Relaxed crystal structures

MgMn8Al5S (I4/mmm), relaxed in r2SCAN:
{"group": "I4/mmm", "cell": {"a": 3.866, "c": 58.341}, "sites": [["Al", "2a", 0, 0, 0], ["Al", "2b", 0, 0, 0.5], ["Mn", "8g", 0, 0.5, 0.0309], ["Mn", "4e", 0, 0, 0.0613], ["Mn", "4e", 0, 0, 0.4385], ["Al", "8g", 0, 0.5, 0.0922], ["Mn", "4e", 0, 0, 0.1235], ["Mn", "4e", 0, 0, 0.3771], ["Mn", "8g", 0, 0.5, 0.1533], ["Al", "4e", 0, 0, 0.1842], ["Al", "4e", 0, 0, 0.3191], ["S", "4e", 0, 0, 0.2271], ["Mg", "4e", 0, 0, 0.2708]]}
